Relaxed structures from a DFT study of In at the coincidence interface of Mo(001) with TiN(001)

They can include metastable forms and reference structures, such as a clean host or a free molecule. Learned potentials proposed many of the starting structures, and made any amorphous part.

A periodic cell (InMo73N36Ti36), relaxed in r2SCAN with the first 26 atoms held:
146
Lattice="6.3013 6.3013 0 -6.3013 6.3013 0 -0.3913 -0.3913 23.6406" pbc="T T T"
Ti 0.128 2.231 19.224
N -2.032 6.373 19.151
Ti 2.118 4.221 19.257
N -4.114 4.291 19.339
Ti 0.077 6.375 19.267
Ti -2.03 8.482 19.267
Ti 2.101 8.51 19.252
Ti 0.106 10.506 19.252
Ti -2.035 4.213 19.351
N 0.045 4.298 19.352
N 4.235 4.281 19.358
N 2.178 6.338 19.358
Ti -4.191 6.37 19.351
Ti 4.269 6.372 19.354
N 0.043 8.448 19.354
N -4.107 8.45 19.352
N 0.029 0.049 19.465
N -2.054 2.132 19.465
Mo -3.588 4.816 21.495
Mo -0.289 4.812 21.5
Mo 2.977 5.08 21.509
Mo -3.592 8.115 21.5
Mo -0.277 8.128 21.508
Mo -0.518 1.585 21.584
Mo 3.044 7.966 21.555
Mo -0.438 11.449 21.555
Mo 0.073 2.175 0.982
Mo -3.085 5.322 0.962
Mo 0.058 5.327 0.964
Mo 3.196 5.299 0.97
Mo -3.077 8.463 0.966
Mo 0.052 8.457 0.964
Mo 3.193 8.472 0.983
Mo 0.067 11.599 0.982
Mo -1.517 3.747 2.511
Mo 1.637 3.741 2.51
Mo -4.659 6.887 2.512
Mo -1.513 6.892 2.497
Mo 1.628 6.888 2.514
Mo -1.517 10.033 2.514
Mo 1.634 10.038 2.538
Mo 4.783 6.887 2.572
Mo 0.06 2.165 4.106
Mo -3.088 5.318 4.085
Mo 0.064 5.326 4.111
Mo 3.21 5.314 4.119
Mo -3.08 8.469 4.112
Mo 0.063 8.469 4.128
Mo 3.201 8.469 4.112
Mo 0.063 11.606 4.111
Mo -1.516 3.743 5.639
Mo -4.663 6.888 5.638
Mo 1.638 3.742 5.658
Mo -1.499 6.906 5.657
Mo 1.642 6.879 5.682
Mo 4.777 6.88 5.679
Mo -1.526 10.046 5.682
Mo 1.635 10.04 5.697
Mo -3.019 5.386 7.131
Mo 0.06 2.164 7.185
Mo 3.188 8.426 7.228
Mo 0.024 11.594 7.228
Mo 0.073 5.346 7.271
Mo 3.2 5.301 7.262
Mo -3.059 8.477 7.27
Mo 0.052 8.458 7.264
Mo -1.405 3.599 8.726
Mo 1.498 3.602 8.739
Mo -4.806 6.999 8.725
Mo 4.9 7.003 8.761
Mo -1.603 6.803 8.867
Mo 1.742 6.752 8.86
Mo -1.655 10.147 8.863
In 1.923 10.326 8.98
Mo 0.075 8.48 9.948
Mo 0.057 2.155 10.563
Mo 0.057 5.667 10.6
Mo -2.74 8.458 10.597
Mo 2.771 8.399 10.78
Mo -0.003 11.174 10.779
Mo -2.151 4.381 11.022
Mo 2.277 4.381 11.009
Mo 4.113 6.216 11.028
Mo -4.023 6.252 11.023
Ti 0.062 8.465 12.513
N 0.056 6.354 12.83
N -2.05 8.459 12.828
N 0.055 2.156 12.905
N 2.16 8.455 12.87
N 0.052 10.564 12.87
Ti 0.05 0.118 12.99
Ti -1.985 2.153 12.991
Ti 2.101 2.161 12.982
Ti -4.192 4.211 13.022
Ti 0.058 4.202 12.981
N -2.042 4.259 13.039
N 2.157 4.259 13.037
N -4.145 6.362 13.039
Ti -1.979 6.425 13.001
Ti 2.096 6.401 13.023
Ti -2.002 10.499 13.022
N 4.253 6.354 13.063
N -2.046 6.359 15.046
N 0.057 8.461 15.039
N -2.056 2.159 15.1
Ti 0.054 2.158 15.132
N -4.142 4.263 15.079
Ti -2.037 4.257 15.057
N 0.055 4.271 15.08
Ti 2.152 4.254 15.076
N 4.255 4.261 15.082
N -6.245 6.349 15.1
Ti -4.147 6.365 15.057
Ti 0.056 6.389 15.061
N 2.158 6.358 15.081
Ti 4.261 6.362 15.085
N -4.133 8.459 15.08
Ti -2.015 8.461 15.06
Ti 2.13 8.458 15.06
Ti 0.053 10.534 15.06
N 0.055 2.159 17.195
N -2.045 4.249 17.212
Ti -4.127 4.277 17.188
Ti 0.038 4.28 17.202
N 2.158 4.261 17.191
Ti 4.26 4.285 17.203
N -4.155 6.36 17.212
Ti -2.05 6.355 17.186
N 0.065 6.364 17.186
Ti 2.182 6.363 17.202
N 4.262 6.365 17.233
Ti -4.125 8.442 17.202
N -2.04 8.47 17.185
Ti 0.046 8.45 17.206
N 2.157 8.463 17.184
N 0.058 10.562 17.183
Ti 0.041 0.055 17.252
Ti -2.049 2.144 17.252
Mo -1.911 6.496 22.94
Mo 1.242 3.347 22.982
Mo -1.908 3.37 23.021
Mo -5.038 6.498 23.021
Mo 1.223 6.499 22.982
Mo -1.906 9.629 22.983
Mo 1.233 9.638 23.002
Mo 4.384 6.489 23.174

A periodic cell (InMo73N36Ti36), relaxed in r2SCAN with the first 26 atoms held:
146
Lattice="6.3013 6.3013 0 -6.3013 6.3013 0 -0.3913 -0.3913 23.6406" pbc="T T T"
Ti 0.128 2.231 19.224
N -2.032 6.373 19.151
Ti 2.118 4.221 19.257
N -4.114 4.291 19.339
Ti 0.077 6.375 19.267
Ti -2.03 8.482 19.267
Ti 2.101 8.51 19.252
Ti 0.106 10.506 19.252
Ti -2.035 4.213 19.351
N 0.045 4.298 19.352
N 4.235 4.281 19.358
N 2.178 6.338 19.358
Ti -4.191 6.37 19.351
Ti 4.269 6.372 19.354
N 0.043 8.448 19.354
N -4.107 8.45 19.352
N 0.029 0.049 19.465
N -2.054 2.132 19.465
Mo -3.588 4.816 21.495
Mo -0.289 4.812 21.5
Mo 2.977 5.08 21.509
Mo -3.592 8.115 21.5
Mo -0.277 8.128 21.508
Mo -0.518 1.585 21.584
Mo 3.044 7.966 21.555
Mo -0.438 11.449 21.555
Mo 0.072 2.167 0.982
Mo -3.085 5.315 0.969
Mo 0.057 5.318 0.961
Mo 3.197 5.293 0.964
Mo 0.052 8.449 0.965
Mo -3.077 8.454 0.965
Mo 3.194 8.468 0.983
Mo 0.069 11.591 0.985
Mo -1.517 3.741 2.526
Mo 1.636 3.734 2.503
Mo -4.657 6.879 2.518
Mo -1.514 6.882 2.497
Mo 1.629 6.88 2.527
Mo -1.516 10.024 2.513
Mo 1.634 10.03 2.522
Mo 4.784 6.881 2.559
Mo 0.06 2.159 4.106
Mo -3.087 5.305 4.119
Mo 0.063 5.315 4.101
Mo 3.212 5.301 4.086
Mo -3.079 8.452 4.113
Mo 0.064 8.451 4.127
Mo 3.201 8.454 4.11
Mo 0.066 11.596 4.121
Mo 1.641 3.734 5.636
Mo -1.523 3.74 5.664
Mo -4.664 6.878 5.659
Mo -1.524 6.877 5.678
Mo 1.639 6.88 5.691
Mo 4.784 6.876 5.655
Mo -1.499 10.017 5.661
Mo 1.641 10.041 5.684
Mo 3.279 5.233 7.131
Mo 0.062 2.158 7.184
Mo 0.025 5.329 7.226
Mo 3.19 8.494 7.225
Mo -3.1 5.319 7.265
Mo -3.057 8.445 7.271
Mo 0.055 8.46 7.264
Mo 0.073 11.578 7.27
Mo 1.496 3.624 8.727
Mo -4.802 7.022 8.738
Mo 4.899 7.022 8.729
Mo -1.4 3.62 8.754
Mo -1.651 6.778 8.862
Mo -1.604 10.121 8.866
Mo 1.745 10.17 8.86
In 1.923 6.6 8.979
Mo 0.076 8.447 9.949
Mo 0.055 2.156 10.563
Mo -2.74 8.47 10.596
Mo 0.056 11.258 10.597
Mo 0 5.756 10.78
Mo 2.775 8.525 10.78
Mo -2.186 4.402 11.02
Mo 2.282 4.374 11.023
Mo -4.026 6.24 11.006
Mo 4.152 6.241 11.028
Ti 0.062 8.464 12.513
N -2.05 8.467 12.827
N 0.054 10.573 12.844
N 0.055 2.159 12.905
N 0.053 6.363 12.859
N 2.16 8.467 12.87
Ti 0.055 0.116 12.979
Ti -1.984 2.167 12.991
Ti 2.101 2.167 12.981
Ti -4.208 4.22 13.023
Ti 0.053 4.201 12.992
N -2.049 4.27 13.05
N 2.157 4.263 13.046
N -4.145 6.365 13.028
Ti -2.001 6.429 13.011
Ti 2.113 6.412 13.022
Ti -1.98 10.503 13.012
N 4.26 6.365 13.051
Ti 0.055 6.392 15.039
N 0.057 8.467 15.04
N -2.056 2.163 15.1
Ti 0.055 2.165 15.132
N -4.144 4.269 15.08
Ti -2.043 4.26 15.065
N 0.055 4.276 15.087
Ti 2.156 4.256 15.074
N 4.258 4.267 15.075
N -6.244 6.354 15.094
Ti -4.152 6.368 15.057
N -2.049 6.364 15.052
N 2.16 6.365 15.08
Ti 4.266 6.365 15.077
N -4.133 8.463 15.08
Ti -2.015 8.47 15.06
Ti 2.13 8.469 15.061
Ti 0.054 10.537 15.085
Ti 0.04 0.06 17.25
N 0.054 2.162 17.195
Ti -4.128 4.28 17.185
N -2.045 4.251 17.213
Ti 0.038 4.286 17.204
N 2.159 4.264 17.19
Ti 4.259 4.29 17.199
N -4.156 6.362 17.213
Ti -2.051 6.359 17.188
N 0.065 6.367 17.182
Ti 2.183 6.366 17.204
N 4.262 6.367 17.231
Ti -4.125 8.443 17.201
N -2.04 8.472 17.186
Ti 0.046 8.45 17.205
N 2.157 8.465 17.185
N 0.058 10.565 17.189
Ti -2.049 2.143 17.252
Mo -1.912 6.491 22.94
Mo 1.241 3.344 22.985
Mo -1.908 3.367 23.025
Mo -5.036 6.495 23.02
Mo 1.223 6.496 22.99
Mo -1.905 9.626 22.982
Mo 1.234 9.636 22.993
Mo 4.385 6.486 23.171

A periodic cell (InMo73N36Ti36), relaxed in r2SCAN with the first 26 atoms held:
146
Lattice="6.3013 6.3013 0 -6.3013 6.3013 0 -0.3913 -0.3913 23.6406" pbc="T T T"
Ti 0.128 2.231 19.224
N -2.032 6.373 19.151
Ti 2.118 4.221 19.257
N -4.114 4.291 19.339
Ti 0.077 6.375 19.267
Ti -2.03 8.482 19.267
Ti 2.101 8.51 19.252
Ti 0.106 10.506 19.252
Ti -2.035 4.213 19.351
N 0.045 4.298 19.352
N 4.235 4.281 19.358
N 2.178 6.338 19.358
Ti -4.191 6.37 19.351
Ti 4.269 6.372 19.354
N 0.043 8.448 19.354
N -4.107 8.45 19.352
N 0.029 0.049 19.465
N -2.054 2.132 19.465
Mo -3.588 4.816 21.495
Mo -0.289 4.812 21.5
Mo 2.977 5.08 21.509
Mo -3.592 8.115 21.5
Mo -0.277 8.128 21.508
Mo -0.518 1.585 21.584
Mo 3.044 7.966 21.555
Mo -0.438 11.449 21.555
Mo 0.061 2.177 0.976
Mo -3.094 5.323 0.964
Mo 0.049 5.328 0.959
Mo 3.187 5.303 0.964
Mo -3.088 8.466 0.96
Mo 0.041 8.459 0.963
Mo 3.185 8.474 0.981
Mo 0.058 11.601 0.98
Mo 1.624 3.747 2.498
Mo -1.529 3.752 2.506
Mo -4.671 6.893 2.496
Mo -1.526 6.896 2.486
Mo 1.616 6.893 2.507
Mo -1.53 10.037 2.503
Mo 1.62 10.042 2.513
Mo 4.77 6.892 2.553
Mo 0.045 2.174 4.087
Mo -3.103 5.32 4.106
Mo 0.044 5.331 4.106
Mo 3.19 5.322 4.104
Mo -3.098 8.474 4.105
Mo 0.045 8.468 4.12
Mo 3.185 8.472 4.116
Mo 0.045 11.612 4.112
Mo -1.544 3.759 5.637
Mo 1.629 3.762 5.637
Mo -4.679 6.892 5.613
Mo -1.537 6.899 5.654
Mo 1.619 6.897 5.675
Mo 4.753 6.887 5.655
Mo -1.53 10.049 5.66
Mo 1.618 10.051 5.662
Mo 0.025 2.193 7.142
Mo -3.101 5.319 7.237
Mo 3.187 5.328 7.238
Mo -3.079 8.472 7.245
Mo 0.046 11.599 7.245
Mo 0.041 5.366 7.254
Mo 0.041 8.473 7.251
Mo 3.153 8.475 7.255
Mo -4.843 7.062 8.574
Mo -1.415 3.635 8.717
Mo 1.495 3.629 8.732
Mo 4.893 7.024 8.737
Mo -1.604 6.815 8.808
Mo 1.705 10.124 8.805
Mo -1.635 10.155 8.789
Mo 1.742 6.777 8.866
Mo 0.109 8.41 10.025
Mo -0.006 2.215 10.517
Mo 0.028 5.735 10.673
Mo 2.782 8.499 10.675
Mo -2.48 8.632 10.728
Mo -0.105 11.001 10.73
In -3.982 6.203 10.838
Mo -2.074 4.288 11.02
Mo 2.295 4.394 10.996
Mo 4.128 6.224 11.002
Ti 0.067 8.461 12.626
N 0.076 2.137 12.876
N 0.054 6.339 12.851
N -2.039 8.459 12.883
N 2.183 8.466 12.866
N 0.06 10.561 12.897
Ti 0.082 0.095 13.001
Ti -1.969 2.146 12.988
Ti 2.121 2.137 13.009
Ti 0.073 4.185 12.99
Ti -4.182 4.252 13.011
N -2.034 4.253 13.047
N 2.158 4.268 13.036
Ti -2.03 6.401 13.001
Ti 2.105 6.418 13.014
N 4.254 6.363 13.04
Ti -1.996 10.517 13.012
N -4.16 6.376 13.128
Ti 0.062 6.376 15.045
Ti -2.014 8.461 15.042
N 0.066 8.457 15.031
N -2.046 2.158 15.097
Ti 0.063 2.156 15.115
N -4.137 4.254 15.082
Ti -2.041 4.254 15.055
N 0.06 4.265 15.085
Ti 2.159 4.259 15.074
N -6.245 6.349 15.101
Ti -4.136 6.35 15.118
N -2.036 6.356 15.054
N 2.161 6.362 15.076
Ti 4.261 6.364 15.076
N -4.129 8.461 15.087
Ti 2.144 8.464 15.071
Ti 0.061 10.535 15.066
N -2.038 10.561 15.084
N 0.058 2.159 17.195
N -2.042 4.246 17.213
Ti -4.123 4.271 17.201
Ti 0.041 4.28 17.202
N 2.16 4.261 17.188
Ti 4.261 4.291 17.22
N -4.154 6.359 17.235
Ti -2.041 6.353 17.197
N 0.068 6.364 17.184
Ti 2.185 6.362 17.202
N 4.263 6.365 17.23
Ti -4.121 8.444 17.201
Ti 0.05 8.448 17.206
N -2.036 8.469 17.183
N 2.16 8.46 17.185
N 0.06 10.559 17.185
Ti 0.037 0.054 17.254
Ti -2.044 2.139 17.253
Mo -1.917 6.497 22.934
Mo 1.238 3.348 22.98
Mo -1.913 3.372 23.017
Mo -5.041 6.499 23.015
Mo 1.219 6.501 22.979
Mo -1.91 9.63 22.979
Mo 1.228 9.64 22.987
Mo 4.379 6.491 23.166

A slab (InMo73N36Ti36), relaxed in r2SCAN with the first 26 atoms held:
146
Lattice="6.3013 6.3013 0 -6.3013 6.3013 0 0 0 35.49" pbc="T T F"
Ti 0.128 2.231 12.841
N -2.032 6.373 12.768
Ti 2.118 4.221 12.874
Ti 0.077 6.375 12.884
Ti -2.03 8.482 12.884
Ti 2.101 8.51 12.869
Ti 0.106 10.506 12.869
Ti -2.035 4.213 12.968
N -4.114 4.291 12.956
N 0.045 4.298 12.969
N 4.235 4.281 12.975
N 2.178 6.338 12.975
Ti -4.191 6.37 12.968
Ti 4.269 6.372 12.971
N 0.043 8.448 12.971
N -4.107 8.45 12.969
N 0.029 0.049 13.082
N -2.054 2.132 13.082
Mo -3.588 4.816 15.112
Mo -0.289 4.812 15.117
Mo 2.977 5.08 15.126
Mo -3.592 8.115 15.117
Mo -0.277 8.128 15.126
Mo -0.518 1.585 15.201
Mo 3.044 7.966 15.172
Mo -0.438 11.449 15.172
N 0.052 2.156 6.526
N -2.043 4.259 6.495
N 2.16 4.264 6.509
N -4.146 6.362 6.495
N 0.057 6.362 6.499
N 4.258 6.362 6.512
N -2.044 8.463 6.498
N 2.162 8.458 6.517
N 0.053 10.567 6.517
Ti 0.056 0.059 6.684
Ti -2.044 2.161 6.684
Ti 2.158 2.159 6.675
Ti -4.143 4.263 6.677
Ti 0.055 4.263 6.675
Ti 4.256 4.261 6.678
Ti -2.045 6.361 6.652
Ti 2.158 6.36 6.679
Ti 0.055 8.46 6.673
N -2.045 6.361 8.646
N 0.056 0.06 8.691
N -2.043 2.16 8.691
Ti 0.06 2.164 8.718
N 2.158 2.157 8.674
N -4.142 4.264 8.68
Ti -2.045 4.257 8.668
N 0.053 4.263 8.674
Ti 2.15 4.254 8.69
N 4.259 4.261 8.679
Ti -4.149 6.361 8.668
Ti 0.061 6.362 8.676
N 2.157 6.363 8.679
Ti 4.259 6.363 8.692
Ti -2.043 8.465 8.676
N 0.055 8.46 8.669
Ti 2.151 8.468 8.702
Ti 0.062 10.557 8.701
Ti 0.04 0.058 10.831
Ti -2.046 2.143 10.833
N 0.057 2.162 10.809
N -2.044 4.249 10.831
Ti -4.121 4.285 10.79
Ti 0.038 4.279 10.782
N 2.156 4.259 10.807
Ti 4.254 4.294 10.809
Ti -2.057 6.348 10.799
N -4.156 6.362 10.831
N 0.064 6.363 10.81
Ti 2.19 6.358 10.807
Ti -4.126 8.443 10.782
N -2.042 8.47 10.81
Ti 0.047 8.452 10.769
N 2.159 8.463 10.813
N 0.058 10.563 10.813
N 4.263 6.367 10.853
Mo 1.244 3.348 16.613
Mo -1.911 6.491 16.561
Mo 1.226 6.499 16.61
Mo -1.904 9.628 16.607
Mo 1.234 9.637 16.62
Mo -1.908 3.366 16.651
Mo -5.039 6.496 16.651
Mo 4.385 6.488 16.805
Mo -3.478 4.927 18.236
Mo -0.334 4.93 18.227
Mo 2.804 4.907 18.234
Mo -3.473 8.069 18.229
Mo -0.339 8.062 18.234
Mo 2.8 8.079 18.245
Mo -0.324 11.203 18.248
Mo -0.322 1.779 18.257
Mo 1.243 3.344 19.791
Mo -1.908 3.353 19.801
Mo -5.051 6.494 19.797
Mo -1.907 6.497 19.761
Mo 1.236 6.492 19.79
Mo -1.911 9.637 19.781
Mo 1.241 9.645 19.799
Mo 4.394 6.493 19.852
Mo -0.335 1.771 21.392
Mo -3.481 4.92 21.388
Mo -0.334 4.923 21.378
Mo 2.816 4.917 21.39
Mo -3.479 8.069 21.38
Mo -0.333 8.069 21.399
Mo 2.818 8.071 21.379
Mo -0.332 11.217 21.388
Mo 1.242 3.347 22.948
Mo -5.06 6.491 22.948
Mo -1.906 6.497 22.934
Mo -1.906 9.643 22.939
Mo -1.913 3.344 22.958
Mo 1.241 6.5 22.969
Mo 4.389 6.494 22.974
Mo 1.239 9.639 22.97
Mo -0.358 1.77 24.529
Mo -3.478 4.909 24.522
Mo -0.339 4.933 24.519
Mo 2.82 4.93 24.522
Mo -3.46 8.07 24.518
Mo 2.812 8.07 24.498
Mo -0.339 11.208 24.52
Mo -0.322 8.069 24.572
Mo 1.24 3.342 26.073
Mo -5.061 6.494 26.072
Mo -1.923 6.471 26.091
Mo 1.271 6.475 26.135
Mo -1.923 9.67 26.091
Mo 1.272 9.663 26.135
Mo -1.918 3.334 26.159
Mo 4.383 6.506 26.162
Mo 2.856 8.072 27.508
Mo -0.25 1.774 27.633
Mo 2.762 4.808 27.595
Mo -0.29 4.861 27.596
Mo -3.533 5.026 27.597
Mo -0.286 11.284 27.598
Mo -3.545 8.068 27.669
In -0.372 8.071 27.973
Mo 1.257 3.364 28.974
Mo -5.041 6.478 28.971

A slab (InMo73N36Ti36), relaxed in r2SCAN with the first 26 atoms held:
146
Lattice="6.3013 6.3013 0 -6.3013 6.3013 0 0 0 35.49" pbc="T T F"
Ti 0.128 2.231 12.841
N -2.032 6.373 12.768
Ti 2.118 4.221 12.874
Ti 0.077 6.375 12.884
Ti -2.03 8.482 12.884
Ti 2.101 8.51 12.869
Ti 0.106 10.506 12.869
Ti -2.035 4.213 12.968
N -4.114 4.291 12.956
N 0.045 4.298 12.969
N 4.235 4.281 12.975
N 2.178 6.338 12.975
Ti -4.191 6.37 12.968
Ti 4.269 6.372 12.971
N 0.043 8.448 12.971
N -4.107 8.45 12.969
N 0.029 0.049 13.082
N -2.054 2.132 13.082
Mo -3.588 4.816 15.112
Mo -0.289 4.812 15.117
Mo 2.977 5.08 15.126
Mo -3.592 8.115 15.117
Mo -0.277 8.128 15.126
Mo -0.518 1.585 15.201
Mo 3.044 7.966 15.172
Mo -0.438 11.449 15.172
N 0.051 2.156 6.526
N -2.043 4.259 6.495
N 2.16 4.264 6.509
N -4.146 6.362 6.495
N 0.057 6.361 6.499
N 4.257 6.362 6.512
N -2.044 8.463 6.498
N 2.162 8.458 6.517
N 0.053 10.567 6.517
Ti 0.056 0.06 6.684
Ti -2.044 2.16 6.684
Ti 2.158 2.158 6.675
Ti -4.143 4.262 6.677
Ti 0.054 4.263 6.675
Ti 4.256 4.261 6.678
Ti -2.045 6.361 6.652
Ti 2.158 6.36 6.679
Ti 0.056 8.46 6.673
N -2.045 6.361 8.646
N 0.056 0.06 8.691
N -2.043 2.16 8.691
Ti 0.06 2.164 8.717
N 2.158 2.157 8.674
N -4.142 4.264 8.68
Ti -2.045 4.257 8.668
N 0.053 4.263 8.674
Ti 2.15 4.254 8.69
N 4.259 4.261 8.678
Ti -4.149 6.361 8.668
Ti 0.06 6.362 8.676
N 2.157 6.362 8.679
Ti 4.259 6.363 8.691
Ti -2.043 8.465 8.676
N 0.055 8.46 8.669
Ti 2.152 8.468 8.702
Ti 0.062 10.557 8.701
Ti 0.039 0.058 10.832
Ti -2.046 2.144 10.833
N 0.057 2.162 10.809
N -2.043 4.249 10.831
Ti -4.121 4.285 10.791
Ti 0.037 4.279 10.782
N 2.155 4.259 10.807
Ti 4.254 4.294 10.809
Ti -2.058 6.348 10.799
N -4.156 6.362 10.831
N 0.064 6.363 10.81
Ti 2.191 6.358 10.807
Ti -4.126 8.443 10.781
N -2.042 8.47 10.81
Ti 0.046 8.452 10.77
N 2.158 8.463 10.813
N 0.058 10.563 10.813
N 4.263 6.367 10.853
Mo 1.245 3.348 16.613
Mo -1.912 6.492 16.564
Mo 1.226 6.5 16.613
Mo -1.904 9.629 16.613
Mo 1.234 9.638 16.625
Mo -1.907 3.366 16.654
Mo -5.038 6.498 16.655
Mo 4.385 6.487 16.807
Mo -3.476 4.927 18.233
Mo -0.334 4.932 18.23
Mo 2.806 4.909 18.235
Mo -3.472 8.071 18.229
Mo -0.34 8.064 18.229
Mo 2.8 8.081 18.248
Mo -0.322 11.204 18.248
Mo -0.321 1.781 18.257
Mo 1.245 3.346 19.794
Mo -1.906 3.354 19.806
Mo -5.048 6.495 19.81
Mo -1.905 6.497 19.768
Mo 1.237 6.493 19.794
Mo -1.91 9.638 19.793
Mo 1.243 9.646 19.809
Mo 4.395 6.494 19.853
Mo -0.328 1.773 21.389
Mo -3.48 4.922 21.376
Mo -0.33 4.924 21.38
Mo 2.82 4.92 21.384
Mo -3.479 8.072 21.379
Mo -0.333 8.071 21.376
Mo 2.822 8.074 21.384
Mo -0.327 11.221 21.384
Mo 1.247 3.345 22.939
Mo -1.905 6.496 22.944
Mo -1.906 3.345 22.962
Mo -5.056 6.489 22.977
Mo 1.248 6.503 22.969
Mo 4.398 6.496 22.971
Mo -1.901 9.648 22.957
Mo 1.247 9.645 22.982
Mo -0.335 1.769 24.53
Mo -3.482 4.908 24.515
Mo -0.336 4.939 24.526
Mo 2.831 4.936 24.525
Mo -3.467 8.069 24.529
Mo -0.32 8.08 24.525
Mo 2.815 8.082 24.521
Mo -0.322 11.209 24.516
Mo -1.914 3.337 26.122
Mo 1.248 3.358 26.063
Mo -1.901 6.485 26.114
Mo 4.396 6.487 26.128
Mo -1.89 9.638 26.119
Mo -5.052 6.472 26.159
Mo 1.249 6.528 26.16
Mo 1.251 9.663 26.195
Mo -0.508 7.98 27.548
Mo 2.978 8.006 27.536
Mo -0.319 1.884 27.612
Mo -0.254 4.89 27.588
Mo 2.753 4.872 27.587
Mo -3.417 4.974 27.553
Mo -3.471 8.182 27.613
Mo -0.372 11.265 27.551
Mo 1.25 3.301 28.986
In -5.051 6.524 29.349

A slab (InMo74N36Ti36), relaxed in r2SCAN with the first 26 atoms held:
147
Lattice="6.3013 6.3013 0 -6.3013 6.3013 0 0 0 35.49" pbc="T T F"
Ti 0.128 2.231 12.841
N -2.032 6.373 12.768
Ti 2.118 4.221 12.874
Ti 0.077 6.375 12.884
Ti -2.03 8.482 12.884
Ti 2.101 8.51 12.869
Ti 0.106 10.506 12.869
Ti -2.035 4.213 12.968
N -4.114 4.291 12.956
N 0.045 4.298 12.969
N 4.235 4.281 12.975
N 2.178 6.338 12.975
Ti -4.191 6.37 12.968
Ti 4.269 6.372 12.971
N 0.043 8.448 12.971
N -4.107 8.45 12.969
N 0.029 0.049 13.082
N -2.054 2.132 13.082
Mo -3.588 4.816 15.112
Mo -0.289 4.812 15.117
Mo 2.977 5.08 15.126
Mo -3.592 8.115 15.117
Mo -0.277 8.128 15.126
Mo -0.518 1.585 15.201
Mo 3.044 7.966 15.172
Mo -0.438 11.449 15.172
N 0.051 2.156 6.526
N -2.043 4.259 6.495
N 2.16 4.264 6.509
N -4.146 6.362 6.495
N 0.057 6.362 6.499
N 4.257 6.362 6.512
N -2.044 8.463 6.498
N 2.162 8.459 6.517
N 0.053 10.567 6.518
Ti 0.056 0.06 6.684
Ti -2.044 2.16 6.684
Ti 2.157 2.159 6.675
Ti -4.143 4.262 6.677
Ti 0.054 4.263 6.675
Ti 4.257 4.26 6.679
Ti -2.045 6.362 6.652
Ti 2.158 6.36 6.679
Ti 0.056 8.459 6.673
N -2.045 6.361 8.646
N 0.056 0.06 8.691
N -2.043 2.16 8.691
Ti 0.06 2.164 8.718
N 2.158 2.157 8.674
N -4.142 4.264 8.68
Ti -2.045 4.257 8.668
N 0.053 4.263 8.674
Ti 2.15 4.254 8.69
N 4.259 4.261 8.679
Ti -4.149 6.361 8.668
Ti 0.061 6.362 8.676
N 2.158 6.363 8.679
Ti 4.259 6.363 8.692
Ti -2.043 8.465 8.677
N 0.055 8.46 8.669
Ti 2.152 8.468 8.702
Ti 0.063 10.557 8.701
Ti 0.04 0.058 10.832
Ti -2.046 2.143 10.833
N 0.057 2.162 10.809
N -2.043 4.249 10.831
Ti -4.12 4.285 10.79
Ti 0.037 4.279 10.782
N 2.156 4.259 10.807
Ti 4.254 4.294 10.809
Ti -2.058 6.348 10.799
N -4.156 6.362 10.831
N 0.064 6.363 10.81
Ti 2.19 6.358 10.807
Ti -4.126 8.443 10.781
N -2.042 8.47 10.81
Ti 0.047 8.452 10.77
N 2.158 8.463 10.813
N 0.058 10.563 10.813
N 4.263 6.367 10.853
Mo 1.242 3.348 16.612
Mo -1.913 6.492 16.564
Mo 1.224 6.5 16.614
Mo -1.907 9.629 16.61
Mo 1.232 9.639 16.624
Mo -1.909 3.367 16.651
Mo -5.04 6.497 16.652
Mo 4.383 6.488 16.806
Mo -3.481 4.925 18.234
Mo -0.338 4.931 18.23
Mo 2.801 4.907 18.234
Mo -3.475 8.068 18.231
Mo -0.344 8.062 18.228
Mo 2.795 8.079 18.248
Mo -0.325 1.779 18.258
Mo -0.327 11.202 18.25
Mo 1.239 3.346 19.792
Mo -1.912 3.354 19.801
Mo -5.055 6.495 19.798
Mo -1.912 6.498 19.768
Mo 1.23 6.494 19.797
Mo -1.915 9.639 19.785
Mo 1.237 9.645 19.806
Mo 4.389 6.495 19.853
Mo -0.338 1.77 21.394
Mo -3.486 4.918 21.381
Mo -0.337 4.92 21.382
Mo 2.811 4.916 21.386
Mo -3.486 8.069 21.384
Mo -0.341 8.067 21.376
Mo 2.812 8.069 21.385
Mo -0.338 11.217 21.39
Mo 1.237 3.354 22.944
Mo -5.066 6.496 22.945
Mo -1.912 6.495 22.947
Mo -1.915 9.646 22.947
Mo -1.912 3.344 22.952
Mo 1.238 6.504 22.981
Mo 4.386 6.496 22.973
Mo 1.237 9.644 22.977
Mo -0.357 1.769 24.531
Mo -3.483 4.903 24.527
Mo -0.346 4.928 24.533
Mo 2.817 4.924 24.532
Mo -3.467 8.067 24.532
Mo -0.336 8.07 24.519
Mo 2.806 8.071 24.519
Mo -0.343 11.203 24.527
Mo -1.925 3.348 26.118
Mo 1.238 3.353 26.073
Mo -5.064 6.48 26.066
Mo -1.914 6.509 26.135
Mo 4.385 6.509 26.141
Mo -1.903 9.648 26.115
Mo 1.236 6.509 26.164
Mo 1.236 9.627 26.174
Mo -0.271 1.754 27.65
Mo -0.348 4.814 27.614
Mo 2.815 4.805 27.614
Mo -3.532 4.996 27.581
Mo -3.551 8.05 27.65
Mo -0.458 8.07 27.561
Mo 2.912 8.07 27.557
Mo -0.292 11.298 27.584
Mo 1.234 3.411 29
Mo -5.066 6.524 28.976
In 1.235 6.479 29.311
